Relaxed surfaces of TaAgCu2Te4 (P-42m)

Miller indices refer to the conventional cell with roughly a = 5.9 Å, c = 6.5 Å. A slab's termination, or an adsorbate's site, needn't be the most stable one. Unless it was free, the lattice is the bulk crystal's, which may come from another functional.

A (201) slab (4 Ag, 8 Cu, 4 Ta and 16 Te atoms), relaxed in r2SCAN+rVV10 with the first 16 atoms held:
32
Lattice="5.9336 0 0 0 13.8819 0 0 0 27.6785" pbc="T T F"
Ag 0 0.3 11.473
Te 4.371 5.153 12.039
Te 1.562 12.026 12.182
Ta 0 3.137 12.814
Cu 2.967 3.137 12.814
Cu 0 10.078 12.814
Te 1.562 8.129 13.446
Te 4.371 1.121 13.589
Ag 0 5.973 14.155
Te 4.371 10.825 14.721
Te 1.562 3.817 14.864
Cu 0 1.868 15.496
Ta 0 8.809 15.496
Cu 2.967 8.809 15.496
Te 1.562 13.802 16.129
Te 4.371 6.793 16.271
Cu 0.095 12.462 7.818
Te 1.519 10.477 8.133
Te 4.312 13.39 9.338
Cu 2.961 11.301 10.128
Ta 5.919 11.321 10.162
Cu 0.045 4.248 10.417
Te 1.639 2.409 10.729
Te 4.439 9.295 10.842
Ag 0.002 11.625 16.874
Te 4.346 2.685 17.351
Te 1.517 9.406 17.544
Cu 2.974 0.635 18.172
Ta 5.931 0.617 18.174
Te 4.417 12.548 18.999
Ag 0.334 3.34 19.119
Te 1.561 1.245 20.241
